Relaxed point defects in ScSbSi2Se6 (R3)

Each is one defect in a periodic cell, named by the atoms that it adds and removes. Nearby atoms may have rearranged, and its site needn't be the most stable one. Unless it was free, the lattice is the bulk crystal's, which may come from another functional.

One Sc vacancy (Sb5Sc4Se30Si10, charge -3), relaxed in r2SCAN+rVV10:
49
Lattice="0 -7.6391 -6.7085 9.9235 -5.7293 0 -3.3078 -9.5488 6.7085" pbc="T T T"
Sb 6.631 -11.471 -6.693
Si -0.02 -7.683 -5.553
Se 5.53 -13.438 -5.01
Se 2.308 -11.437 -4.958
Se 8.721 -15.237 -4.917
Se 8.947 -11.424 -4.909
Se 5.42 -9.492 -4.939
Se 2.187 -7.796 -4.949
Se 1.144 -5.774 -1.893
Se 7.748 -13.301 -1.803
Se 1.01 -9.543 -1.816
Se 7.736 -17.293 -1.716
Se 4.333 -15.214 -1.723
Se 1.173 -13.336 -1.695
Se 4.357 -11.558 -1.737
Se 7.605 -9.563 -1.731
Se 4.484 -7.56 -1.736
Si 3.328 -17.153 -1.125
Si 6.564 -11.526 -1.115
Si 0.032 -11.417 -1.115
Si 3.255 -5.715 -1.142
Sc 6.623 -19.081 0.038
Sb 0.014 -15.27 0.024
Sb 6.849 -15.123 0.036
Sc 3.348 -13.362 0
Sb 3.093 -9.427 0.02
Sc 6.63 -7.685 0.021
Sb -0.01 -4.099 0.003
Sc 3.287 -1.935 -0.011
Si 3.336 -17.198 1.136
Si 6.65 -11.396 1.149
Si 3.293 -5.778 1.127
Si -0.032 -11.412 1.152
Se 2.188 -11.559 1.744
Se 5.506 -17.322 1.78
Se 2.331 -15.235 1.793
Se -1.157 -13.341 1.758
Se 5.459 -13.272 1.79
Se 5.581 -9.466 1.762
Se -1.131 -5.823 1.803
Se -1 -9.534 1.882
Se 2.174 -7.56 1.865
Se 4.43 -15.417 4.943
Se 1.128 -9.687 4.94
Se 1.061 -13.328 4.99
Se -2.103 -11.397 4.962
Se 4.534 -11.348 4.951
Se -2.311 -7.592 4.996
Si 6.634 -15.308 5.603

One Sc vacancy (Sb5Sc4Se30Si10, charge -2, atomic moments summing to 0.7 μB), relaxed in r2SCAN+rVV10:
49
Lattice="0 -7.6391 -6.7085 9.9235 -5.7293 0 -3.3078 -9.5488 6.7085" pbc="T T T"
Sb 6.633 -11.472 -6.69
Si -0.02 -7.679 -5.554
Se 5.516 -13.452 -5.006
Se 2.29 -11.448 -4.971
Se 8.716 -15.239 -4.924
Se 8.952 -11.422 -4.902
Se 5.429 -9.488 -4.934
Se 2.188 -7.8 -4.949
Se 1.139 -5.742 -1.92
Se 7.726 -13.305 -1.81
Se 1.021 -9.534 -1.787
Se 7.747 -17.271 -1.704
Se 4.353 -15.219 -1.719
Se 1.185 -13.335 -1.699
Se 4.359 -11.522 -1.707
Se 7.617 -9.554 -1.737
Se 4.461 -7.581 -1.742
Si 3.252 -5.711 -1.167
Si 3.333 -17.157 -1.12
Si 6.577 -11.508 -1.122
Si 0.042 -11.422 -1.104
Sc 6.634 -19.084 0.047
Sb 0.012 -15.285 0.03
Sb 6.846 -15.139 0.043
Sc 3.341 -13.379 0.009
Sb 3.107 -9.43 0.013
Sc 6.63 -7.673 0.016
Sb -0.005 -4.086 -0.011
Sc 3.304 -1.936 -0.014
Si 3.338 -17.19 1.142
Si 3.286 -5.781 1.106
Si -0.03 -11.412 1.172
Si 6.647 -11.41 1.155
Se 2.201 -11.532 1.741
Se 5.532 -9.49 1.73
Se 5.519 -17.291 1.775
Se 2.324 -15.234 1.805
Se -1.136 -13.348 1.764
Se 5.47 -13.29 1.788
Se 2.147 -7.577 1.814
Se -1.136 -5.8 1.815
Se -1.036 -9.558 1.914
Se 4.424 -15.416 4.941
Se 1.134 -9.687 4.935
Se 1.074 -13.333 4.982
Se -2.113 -11.415 4.975
Se 4.547 -11.353 4.961
Se -2.306 -7.596 4.997
Si 6.629 -15.308 5.602

One Sb vacancy (Sb4Sc5Se30Si10, charge -3), relaxed in r2SCAN+rVV10:
49
Lattice="0 -7.6391 -6.7085 9.9235 -5.7293 0 -3.3078 -9.5488 6.7085" pbc="T T T"
Si 0.081 -7.635 -5.53
Se 8.72 -15.205 -4.922
Se 5.48 -13.48 -4.924
Se 2.329 -11.352 -4.946
Se 8.94 -11.416 -4.898
Se 5.468 -9.47 -4.917
Se 2.213 -7.721 -4.897
Se 7.733 -17.306 -1.757
Se 1.166 -13.308 -1.792
Se 7.803 -13.272 -1.751
Se 4.322 -15.292 -1.741
Se 4.385 -11.605 -1.749
Se 0.98 -9.497 -1.694
Se 7.586 -9.493 -1.716
Se 4.5 -7.543 -1.738
Se 1.109 -5.822 -1.749
Si 3.248 -17.235 -1.124
Si 0.027 -11.525 -1.11
Si 6.582 -11.457 -1.105
Si 3.318 -5.689 -1.124
Sb 3.349 -20.96 0.012
Sc 6.805 -19.21 0.018
Sc 0.023 -18.901 0.015
Sb 6.594 -15.331 0.048
Sc 3.151 -13.496 -0.01
Sb 3.26 -9.594 0.014
Sc -0.016 -7.629 0.018
Sc 6.594 -7.641 0.045
Sb 0.03 -3.758 0.046
Si 3.305 -17.122 1.137
Si 3.293 -5.698 1.137
Si -0.051 -11.507 1.153
Si 6.581 -11.49 1.155
Se 5.544 -17.343 1.704
Se 2.189 -11.577 1.726
Se 2.302 -15.248 1.803
Se -1.16 -13.306 1.842
Se 5.358 -13.32 1.76
Se -0.984 -9.482 1.77
Se 5.601 -9.524 1.813
Se 2.098 -7.546 1.786
Se -1.145 -5.848 1.773
Se 1.125 -9.663 4.897
Se -2.287 -7.623 4.932
Se 4.411 -15.433 5.028
Se 1.002 -13.274 4.99
Se -2.135 -11.372 4.996
Se 4.565 -11.413 5.024
Si 6.632 -15.21 5.627

One Sb vacancy (Sb4Sc5Se30Si10, charge -2, atomic moments summing to 0.7 μB), relaxed in r2SCAN+rVV10:
49
Lattice="0 -7.6391 -6.7085 9.9235 -5.7293 0 -3.3078 -9.5488 6.7085" pbc="T T T"
Si 0.067 -7.642 -5.519
Se 8.722 -15.209 -4.912
Se 5.491 -13.451 -4.93
Se 8.912 -11.421 -4.915
Se 2.326 -11.346 -4.936
Se 5.479 -9.49 -4.929
Se 2.21 -7.693 -4.912
Se 7.736 -17.309 -1.75
Se 1.167 -13.315 -1.791
Se 4.333 -15.295 -1.735
Se 7.803 -13.275 -1.747
Se 4.386 -11.604 -1.744
Se 0.989 -9.498 -1.707
Se 7.592 -9.487 -1.712
Se 4.496 -7.554 -1.732
Se 1.106 -5.808 -1.739
Si 3.24 -17.237 -1.131
Si 0.034 -11.525 -1.125
Si 6.585 -11.454 -1.11
Si 3.315 -5.697 -1.112
Sb 3.338 -20.964 0.009
Sc 6.788 -19.195 0.013
Sc 0.019 -18.902 0.009
Sc 3.152 -13.501 -0.008
Sb 3.269 -9.592 0.009
Sc -0.008 -7.629 0.018
Sb 6.597 -15.326 0.05
Sc 6.593 -7.649 0.051
Sb 0.024 -3.77 0.059
Si 3.312 -17.126 1.139
Si 3.292 -5.689 1.148
Si -0.043 -11.5 1.155
Si 6.582 -11.49 1.151
Se 5.547 -17.337 1.716
Se 2.186 -11.575 1.732
Se 2.29 -15.26 1.8
Se -1.141 -13.33 1.807
Se 5.372 -13.328 1.757
Se -0.985 -9.487 1.773
Se 5.582 -9.523 1.807
Se 2.114 -7.55 1.787
Se -1.138 -5.846 1.772
Se 1.113 -9.649 4.904
Se -2.271 -7.62 4.945
Se 4.405 -15.403 5.04
Se 1.023 -13.289 4.989
Se -2.149 -11.377 5
Se 4.54 -11.424 5.012
Si 6.635 -15.203 5.618

One Si vacancy (Sb5Sc5Se30Si9, charge +2), relaxed in r2SCAN+rVV10:
49
Lattice="0 -7.6391 -6.7085 9.9235 -5.7293 0 -3.3078 -9.5488 6.7085" pbc="T T T"
Sc 3.241 -9.524 -6.699
Se 8.942 -15.1 -5.226
Se 8.903 -11.622 -5.25
Se 1.976 -7.613 -5.22
Se 5.531 -13.403 -4.974
Se 5.392 -9.505 -4.955
Se 2.226 -11.411 -4.929
Se 7.71 -17.322 -1.795
Se 4.323 -15.249 -1.769
Se 7.84 -13.331 -1.776
Se 4.43 -11.572 -1.756
Se 7.71 -9.532 -1.77
Se 4.514 -7.539 -1.753
Se 1.146 -13.341 -1.735
Se 1.031 -9.531 -1.74
Se 1.101 -5.821 -1.744
Si 3.277 -17.177 -1.151
Si -0.022 -11.471 -1.138
Si 6.645 -11.482 -1.136
Si 3.301 -5.7 -1.142
Sc 6.603 -19.125 -0.027
Sb -0.064 -15.29 0.005
Sb 6.627 -15.301 -0.013
Sc 3.342 -13.376 0.011
Sb 3.351 -9.546 0.036
Sc 0.009 -7.681 0.027
Sc 6.668 -7.617 -0.029
Sb 0.006 -3.757 -0.002
Si 3.285 -17.217 1.139
Si 0.003 -11.463 1.142
Si 6.636 -11.451 1.132
Si 3.306 -5.707 1.152
Se 5.487 -17.324 1.738
Se 2.253 -15.274 1.77
Se -1.155 -13.369 1.766
Se 5.449 -13.308 1.772
Se 2.208 -11.55 1.76
Se -1.033 -9.524 1.799
Se 5.658 -9.47 1.765
Se 2.168 -7.576 1.798
Se -1.092 -5.821 1.763
Se 4.423 -11.439 4.936
Se 0.987 -13.292 4.961
Se 1.05 -9.579 4.957
Se 4.619 -15.263 5.201
Se -2.323 -11.283 5.197
Se -2.282 -7.817 5.213
Si 6.599 -15.259 6.687
Sb 3.349 -13.399 6.697

One Si vacancy (Sb5Sc5Se30Si9, charge -2), loosely relaxed in r2SCAN+rVV10:
49
Lattice="0 -7.6391 -6.7085 9.9235 -5.7293 0 -3.3078 -9.5488 6.7085" pbc="T T T"
Si -0.023 -7.622 -5.528
Se 8.984 -11.383 -4.863
Se 5.395 -9.498 -4.89
Se 2.198 -7.782 -4.944
Se 8.694 -15.145 -4.848
Se 4.407 -11.645 -1.754
Se 7.534 -9.507 -1.773
Se 7.743 -17.302 -1.715
Se 4.301 -15.209 -1.702
Se 1.199 -13.287 -1.724
Se 7.82 -13.283 -1.711
Se 1.014 -9.495 -1.718
Se 4.34 -7.437 -1.419
Se 1.295 -5.796 -1.427
Si 3.319 -17.19 -1.112
Si 6.578 -11.45 -1.109
Si 0.021 -11.445 -1.067
Sc 6.598 -19.122 0.033
Sb 6.639 -15.249 0.031
Sc 6.625 -7.648 0.026
Si 3.302 -5.729 0.044
Sb 0.062 -3.858 0.047
Sb 6.523 -3.87 0.017
Sc 3.32 -1.952 -0.01
Sb 0.001 -15.301 0.069
Sc 3.303 -13.348 0.057
Sb 3.327 -9.447 0.084
Sc 0.033 -7.636 0.058
Si 3.286 -17.216 1.152
Si 0.014 -11.477 1.198
Si 6.626 -11.432 1.158
Se 5.321 -5.774 1.482
Se 2.356 -3.952 1.51
Se 2.264 -7.422 1.557
Se 5.491 -17.305 1.767
Se 2.308 -15.255 1.83
Se -1.21 -13.315 1.814
Se 5.442 -13.289 1.819
Se -0.988 -9.513 1.84
Se 5.654 -9.472 1.842
Se -1.108 -5.85 1.814
Se 2.167 -11.649 1.876
Se 4.405 -15.413 4.928
Se 4.542 -11.335 4.933
Se 1.12 -9.655 4.938
Se -2.114 -11.391 4.96
Se -2.305 -7.621 5
Se 0.955 -13.547 5.243
Si 6.589 -15.301 5.621

One Si vacancy (Sb5Sc5Se30Si9, charge -4), loosely relaxed in r2SCAN+rVV10:
49
Lattice="0 -7.6391 -6.7085 9.9235 -5.7293 0 -3.3078 -9.5488 6.7085" pbc="T T T"
Si -0.016 -7.626 -5.508
Se 2.328 -11.446 -5.122
Se 2.221 -7.707 -4.965
Se 9.003 -11.385 -4.85
Se 5.392 -9.496 -4.89
Se 8.782 -15.177 -4.829
Se 4.42 -11.667 -1.765
Se 7.606 -9.568 -1.774
Se 7.742 -17.308 -1.706
Se 4.27 -15.183 -1.716
Se 7.782 -13.33 -1.692
Se 1.199 -13.249 -1.75
Se 1.018 -9.478 -1.719
Se 4.466 -7.565 -1.474
Se 1.163 -5.84 -1.481
Si 3.302 -17.169 -1.125
Si 6.587 -11.457 -1.119
Si 0.026 -11.423 -1.069
Sc 6.562 -19.128 0.048
Sb 6.621 -15.246 0.013
Sc 3.289 -13.316 0.039
Sc 6.639 -7.654 0.025
Si 3.308 -5.714 0.048
Sb 0.139 -3.897 0.048
Sb 6.461 -3.931 0.022
Sc 3.314 -1.977 0.005
Sb -0.014 -15.296 0.064
Sb 3.335 -9.364 0.081
Sc 0.062 -7.632 0.068
Si 3.274 -17.223 1.141
Si 6.632 -11.422 1.148
Si -0.007 -11.477 1.196
Se 5.5 -5.822 1.549
Se 2.174 -7.55 1.629
Se 5.466 -17.32 1.777
Se 2.305 -15.252 1.815
Se -1.242 -13.304 1.814
Se 5.431 -13.282 1.801
Se -1.056 -9.537 1.822
Se 5.669 -9.465 1.847
Se -1.113 -5.856 1.826
Se 2.137 -11.671 1.877
Se 4.413 -15.428 4.917
Se 4.541 -11.298 4.924
Se 1.103 -9.596 4.941
Se -2.118 -11.391 4.957
Se -2.325 -7.617 5.009
Se 0.99 -13.407 5.184
Si 6.585 -15.313 5.639

One Si vacancy (Sb5Sc5Se30Si9, charge +1, atomic moments summing to 0.7 μB), relaxed in r2SCAN+rVV10:
49
Lattice="0 -7.6391 -6.7085 9.9235 -5.7293 0 -3.3078 -9.5488 6.7085" pbc="T T T"
Se 8.922 -15.095 -5.227
Se 8.917 -11.615 -5.247
Se 1.98 -7.648 -5.226
Se 5.53 -13.418 -4.972
Se 2.262 -11.404 -4.927
Se 5.391 -9.479 -4.943
Se 7.718 -17.31 -1.8
Se 4.319 -15.256 -1.767
Se 7.834 -13.317 -1.767
Se 4.428 -11.576 -1.763
Se 7.682 -9.522 -1.774
Se 4.521 -7.55 -1.757
Se 1.115 -5.848 -1.766
Se 1.166 -13.327 -1.749
Se 1.02 -9.521 -1.745
Si 3.275 -17.186 -1.149
Si -0.011 -11.469 -1.139
Si 6.637 -11.469 -1.126
Si 3.306 -5.711 -1.145
Sc 6.607 -19.117 -0.028
Sb -0.065 -15.309 0.015
Sb 6.63 -15.3 -0.004
Sc 3.333 -13.377 0.004
Sb 3.337 -9.542 0.028
Sc 0.011 -7.661 0.023
Sc 6.659 -7.628 -0.019
Sb 0.009 -3.753 -0.001
Sc 3.257 -1.891 -0.004
Si 3.29 -17.204 1.137
Si -0.009 -11.466 1.135
Si 6.634 -11.453 1.142
Si 3.308 -5.709 1.138
Se 5.492 -17.326 1.743
Se 2.304 -15.251 1.79
Se -1.183 -13.353 1.773
Se 5.435 -13.306 1.775
Se 2.193 -11.561 1.756
Se -1.026 -9.519 1.797
Se 5.646 -9.481 1.781
Se 2.159 -7.573 1.798
Se -1.106 -5.84 1.784
Se 0.976 -13.303 4.938
Se 4.441 -11.428 4.924
Se 1.065 -9.606 4.928
Se 4.612 -15.276 5.212
Se -2.312 -11.271 5.206
Se -2.302 -7.809 5.224
Si 6.598 -15.261 6.698
Sb 3.35 -13.392 6.7

One Si vacancy (Sb5Sc5Se30Si9, charge -1, atomic moments summing to 0.7 μB), relaxed in r2SCAN+rVV10:
49
Lattice="0 -7.6391 -6.7085 9.9235 -5.7293 0 -3.3078 -9.5488 6.7085" pbc="T T T"
Si -0.014 -7.636 -5.536
Se 8.697 -15.168 -4.879
Se 8.978 -11.4 -4.87
Se 5.397 -9.503 -4.896
Se 2.195 -7.788 -4.938
Se 4.424 -11.627 -1.75
Se 7.567 -9.506 -1.751
Se 7.742 -17.304 -1.721
Se 4.309 -15.218 -1.703
Se 1.205 -13.293 -1.719
Se 7.834 -13.286 -1.709
Se 1.029 -9.502 -1.72
Se 4.316 -7.44 -1.432
Se 1.296 -5.772 -1.436
Si 3.314 -17.19 -1.11
Si 6.597 -11.455 -1.105
Si 0.019 -11.448 -1.066
Sc 6.613 -19.112 0.029
Sb 6.637 -15.26 0.04
Sc 6.59 -7.638 0.026
Si 3.291 -5.721 0.049
Sb 0.067 -3.855 0.045
Sb 6.533 -3.871 0.039
Sc 3.312 -1.94 -0.006
Sb 0.008 -15.301 0.057
Sc 3.31 -13.351 0.058
Sb 3.324 -9.472 0.068
Sc 0.038 -7.64 0.054
Si 3.288 -17.206 1.156
Si 0.009 -11.465 1.2
Si 6.623 -11.433 1.166
Se 2.282 -7.439 1.541
Se 5.3 -5.773 1.503
Se 2.338 -3.954 1.514
Se 5.491 -17.301 1.777
Se 2.298 -15.248 1.828
Se -1.206 -13.313 1.812
Se 5.454 -13.295 1.823
Se -0.992 -9.503 1.844
Se 5.631 -9.479 1.837
Se -1.096 -5.816 1.798
Se 2.169 -11.624 1.868
Se 4.399 -15.392 4.94
Se 1.115 -9.659 4.938
Se -2.144 -11.413 4.96
Se 4.519 -11.363 4.957
Se -2.302 -7.615 4.986
Se 0.974 -13.543 5.258
Si 6.59 -15.288 5.606

One Si vacancy (Sb5Sc5Se30Si9, charge -3, atomic moments summing to 0.6 μB), relaxed in r2SCAN+rVV10:
49
Lattice="0 -7.6391 -6.7085 9.9235 -5.7293 0 -3.3078 -9.5488 6.7085" pbc="T T T"
Si -0.017 -7.624 -5.519
Se 2.353 -11.534 -5.159
Se 2.212 -7.742 -4.956
Se 8.991 -11.386 -4.856
Se 5.394 -9.498 -4.892
Se 8.739 -15.161 -4.838
Se 4.414 -11.652 -1.757
Se 7.572 -9.534 -1.774
Se 7.741 -17.303 -1.709
Se 4.286 -15.194 -1.712
Se 1.199 -13.263 -1.737
Se 7.803 -13.304 -1.701
Se 1.02 -9.484 -1.713
Se 1.249 -5.82 -1.456
Se 4.393 -7.487 -1.442
Si 3.31 -17.177 -1.122
Si 6.584 -11.452 -1.114
Si 0.022 -11.431 -1.065
Sc 6.578 -19.126 0.039
Sb 6.631 -15.243 0.023
Sc 3.295 -13.334 0.047
Sc 6.626 -7.648 0.027
Si 3.307 -5.725 0.045
Sb 0.107 -3.88 0.048
Sb 6.489 -3.905 0.018
Sc 3.314 -1.975 -0.003
Sb -0.008 -15.306 0.061
Sb 3.331 -9.402 0.088
Sc 0.058 -7.625 0.066
Si 3.278 -17.22 1.144
Si 0.001 -11.478 1.2
Si 6.631 -11.427 1.154
Se 5.389 -5.799 1.518
Se 2.233 -7.469 1.592
Se 5.476 -17.313 1.771
Se 2.302 -15.255 1.822
Se -1.227 -13.314 1.811
Se 5.434 -13.283 1.812
Se -1.023 -9.524 1.831
Se 5.661 -9.47 1.847
Se -1.11 -5.851 1.824
Se 2.15 -11.66 1.878
Se 4.411 -15.424 4.921
Se 4.539 -11.316 4.927
Se 1.112 -9.629 4.935
Se -2.12 -11.395 4.955
Se -2.316 -7.618 4.999
Se 0.963 -13.495 5.214
Si 6.589 -15.307 5.629

One Se vacancy (Sb5Sc5Se29Si10, charge +2), loosely relaxed in r2SCAN+rVV10:
49
Lattice="0 -7.6391 -6.7085 9.9235 -5.7293 0 -3.3078 -9.5488 6.7085" pbc="T T T"
Sb 6.58 -11.446 -6.671
Sc 3.363 -9.517 -6.514
Si 0.367 -8.262 -5.882
Se 8.78 -15.3 -4.873
Se 5.558 -13.462 -4.923
Se 5.494 -9.519 -4.865
Se 2.324 -11.451 -4.822
Se 2.261 -7.72 -4.847
Se 7.752 -17.132 -1.969
Se 4.281 -15.219 -1.771
Se 1.165 -13.303 -1.785
Se 4.417 -11.571 -1.768
Se 7.84 -13.275 -1.748
Se 1.08 -9.502 -1.747
Se 7.689 -9.54 -1.704
Se 4.528 -7.589 -1.716
Se 1.164 -5.834 -1.731
Si 3.258 -17.173 -1.163
Si -0.002 -11.422 -1.175
Si 6.609 -11.46 -1.107
Si 3.344 -5.784 -1.011
Sc 6.67 -18.817 -0.306
Sb 0.056 -15.222 -0.025
Sb 6.592 -15.184 0.024
Sc 3.29 -13.37 -0.026
Sc 0.043 -7.688 0.012
Sc 6.633 -7.682 0.034
Sb 3.314 -9.586 0.068
Sb -0.04 -4.033 0.15
Si 3.31 -17.199 1.101
Si -0.08 -11.461 1.089
Si 6.583 -11.46 1.156
Si 3.324 -5.765 1.251
Se 5.509 -17.367 1.707
Se -1.315 -13.304 1.687
Se 2.116 -11.604 1.737
Se 2.273 -15.24 1.756
Se 5.392 -13.316 1.796
Se -1.027 -9.499 1.784
Se 5.631 -9.498 1.843
Se -1.12 -5.917 1.793
Se 2.123 -7.618 1.852
Se 4.312 -15.389 4.885
Se 4.416 -11.379 4.871
Se -2.341 -7.455 4.876
Se 1.039 -9.684 4.973
Se 1.14 -13.333 5.13
Se -2.207 -11.213 5.332
Si 6.408 -14.954 5.58

One Se vacancy (Sb5Sc5Se29Si10, charge -2), loosely relaxed in r2SCAN+rVV10:
49
Lattice="0 -7.6391 -6.7085 9.9235 -5.7293 0 -3.3078 -9.5488 6.7085" pbc="T T T"
Sc 3.212 -9.583 -6.645
Si 0.053 -7.671 -5.869
Se 8.907 -11.471 -5.088
Se 8.88 -15.212 -4.957
Se 5.567 -13.531 -4.957
Se 2.196 -7.679 -4.98
Se 5.386 -9.513 -4.938
Se 2.453 -11.442 -4.731
Se 7.695 -17.24 -1.776
Se 1.176 -13.232 -1.762
Se 7.653 -9.514 -1.759
Se 1.11 -5.871 -1.76
Se 4.245 -15.248 -1.72
Se 7.795 -13.294 -1.718
Se 4.432 -11.587 -1.693
Se 0.984 -9.448 -1.693
Se 4.523 -7.563 -1.704
Si 3.21 -17.201 -1.109
Si -0.028 -11.41 -1.121
Si 6.657 -11.417 -1.063
Si 3.259 -5.735 -1.107
Sc 6.579 -19.097 -0.046
Sb -0.09 -15.254 -0.005
Sc 3.261 -13.384 0.036
Sb 3.333 -9.539 0.031
Sc 6.717 -7.714 -0.025
Sb 6.643 -3.903 -0.044
Sb 6.584 -15.262 0.063
Sc -0.036 -7.535 0.081
Sb 0.5 -3.486 0.137
Si -0.056 -11.45 1.14
Si 3.239 -17.197 1.156
Si 6.642 -11.487 1.201
Si 3.355 -5.761 1.167
Se 5.452 -17.319 1.75
Se 2.291 -15.234 1.824
Se -1.267 -13.281 1.793
Se 5.347 -13.308 1.796
Se 2.142 -11.571 1.77
Se -1.034 -9.495 1.813
Se 5.631 -9.503 1.805
Se 2.136 -7.581 1.829
Se -1.183 -5.96 1.91
Se 4.434 -11.375 4.925
Se 1.001 -9.681 4.942
Se 4.491 -15.431 5.007
Se 0.874 -13.301 4.958
Se -2.293 -7.54 5.029
Si -3.04 -9.836 5.265

One Se vacancy (Sb5Sc5Se29Si10, charge -4), loosely relaxed in r2SCAN+rVV10:
49
Lattice="0 -7.6391 -6.7085 9.9235 -5.7293 0 -3.3078 -9.5488 6.7085" pbc="T T T"
Sc 3.207 -9.6 -6.542
Si 0.069 -7.688 -5.903
Se 8.959 -11.457 -5.096
Se 5.463 -9.383 -5.083
Se 8.882 -15.183 -4.895
Se 2.158 -7.675 -4.899
Se 5.558 -13.551 -4.841
Se 2.455 -11.449 -4.622
Si 3.133 -17.197 -1.792
Se 7.729 -17.23 -1.803
Se 1.185 -13.256 -1.757
Se 4.472 -15.073 -1.696
Se 7.863 -13.191 -1.699
Se 4.486 -11.427 -1.683
Se 7.706 -9.438 -1.667
Se 1.14 -5.873 -1.655
Se 1.008 -9.466 -1.624
Se 4.526 -7.561 -1.61
Si -0.02 -11.442 -1.085
Si 6.705 -11.354 -1.014
Si 3.284 -5.734 -0.993
Sc 6.571 -19.109 -0.116
Sc 3.326 -13.374 -0.056
Sb -0.134 -15.351 -0.05
Sb 6.543 -15.202 0.028
Sb 3.325 -9.546 0.136
Sc 6.703 -7.682 0.086
Sc -0.022 -7.557 0.154
Sb 0.474 -3.494 0.224
Si 3.215 -17.165 0.574
Si -0.06 -11.471 1.178
Si 6.648 -11.506 1.249
Si 3.366 -5.764 1.283
Se 5.357 -17.278 1.493
Se 2.317 -15.277 1.56
Se 5.346 -13.33 1.806
Se -1.312 -13.248 1.827
Se 2.149 -11.628 1.781
Se -0.96 -9.494 1.838
Se 5.637 -9.539 1.898
Se 2.108 -7.568 1.918
Se -1.185 -5.985 1.97
Se 4.479 -11.62 4.95
Se 0.879 -13.319 5.036
Se 0.525 -9.806 5.046
Se -2.325 -7.583 4.997
Se 4.439 -15.462 5.112
Si 6.871 -15.628 5.204
Sb 3.385 -13.409 6.697

One Se vacancy (Sb5Sc5Se29Si10, charge +1, atomic moments summing to 0.6 μB), loosely relaxed in r2SCAN+rVV10:
49
Lattice="0 -7.6391 -6.7085 9.9235 -5.7293 0 -3.3078 -9.5488 6.7085" pbc="T T T"
Sc 3.381 -9.589 -6.575
Si 0.418 -8.319 -6.128
Se 8.842 -15.314 -4.977
Se 5.609 -13.457 -4.968
Se 5.521 -9.524 -4.874
Se 2.256 -7.764 -4.93
Se 2.354 -11.494 -4.837
Se 7.724 -17.139 -1.925
Se 4.278 -15.219 -1.763
Se 1.154 -13.311 -1.769
Se 4.439 -11.585 -1.769
Se 7.843 -13.297 -1.746
Se 7.73 -9.552 -1.721
Se 1.05 -9.517 -1.747
Se 4.548 -7.611 -1.737
Se 1.158 -5.914 -1.73
Si 3.229 -17.154 -1.154
Si -0.019 -11.441 -1.163
Si 6.636 -11.465 -1.106
Si 3.354 -5.782 -1.075
Sc 6.639 -18.905 -0.276
Sb 0.008 -15.265 0.026
Sb 6.597 -15.226 0.025
Sc 3.283 -13.367 -0.008
Sb 3.335 -9.585 0.035
Sc 0.028 -7.715 0.039
Sc 6.688 -7.65 -0.014
Sb 0.045 -4.023 0.12
Si 3.304 -17.204 1.115
Si -0.088 -11.482 1.101
Si 6.605 -11.471 1.158
Si 3.379 -5.782 1.2
Se 5.505 -17.365 1.707
Se -1.325 -13.324 1.713
Se 2.11 -11.602 1.74
Se 2.297 -15.242 1.779
Se 5.379 -13.306 1.791
Se -1.047 -9.526 1.806
Se 5.644 -9.49 1.792
Se 2.165 -7.625 1.823
Se -1.132 -5.957 1.823
Se 4.387 -11.341 4.818
Se 4.403 -15.314 4.946
Se 1.02 -13.346 4.996
Se 1.021 -9.678 4.968
Se -2.306 -7.515 4.963
Se -2.19 -11.36 5.407
Si 5.983 -14.209 6.234
Sb 3.35 -13.308 6.619

One Se vacancy (Sb5Sc5Se29Si10, charge -1, atomic moments summing to 0.6 μB), relaxed in r2SCAN+rVV10:
49
Lattice="0 -7.6391 -6.7085 9.9235 -5.7293 0 -3.3078 -9.5488 6.7085" pbc="T T T"
Sc 3.268 -9.578 -6.596
Si 0.026 -7.676 -5.821
Se 8.906 -11.476 -5.065
Se 2.181 -7.707 -4.966
Se 8.811 -15.221 -4.948
Se 5.54 -13.498 -4.945
Se 5.397 -9.503 -4.919
Se 2.346 -11.448 -4.787
Se 7.706 -17.269 -1.778
Se 4.259 -15.25 -1.721
Se 1.188 -13.258 -1.738
Se 7.805 -13.293 -1.715
Se 4.437 -11.573 -1.726
Se 0.995 -9.472 -1.707
Se 7.683 -9.496 -1.739
Se 4.505 -7.546 -1.73
Se 1.091 -5.861 -1.74
Si 3.235 -17.204 -1.103
Si -0.021 -11.428 -1.112
Si 6.65 -11.422 -1.087
Si 3.266 -5.722 -1.102
Sc 6.598 -19.104 -0.044
Sb -0.066 -15.26 0.002
Sc 3.29 -13.375 0.039
Sb 3.326 -9.535 0.031
Sc 6.671 -7.665 -0.009
Sb 0.26 -3.61 0.042
Sb 6.593 -15.272 0.054
Sc -0.013 -7.594 0.06
Si -0.038 -11.45 1.15
Si 3.261 -17.189 1.161
Si 6.649 -11.453 1.176
Si 3.33 -5.748 1.167
Se 5.473 -17.33 1.755
Se 2.322 -15.22 1.827
Se -1.252 -13.282 1.798
Se 5.413 -13.293 1.807
Se 2.164 -11.562 1.775
Se -1.03 -9.493 1.818
Se 5.628 -9.493 1.8
Se 2.135 -7.589 1.825
Se -1.105 -5.827 1.817
Se 4.457 -11.378 4.927
Se 4.493 -15.424 4.997
Se 0.859 -13.276 4.971
Se 1.016 -9.696 4.973
Se -2.279 -7.591 5.009
Si 6.857 -15.57 5.328
Sb 3.35 -13.443 6.66
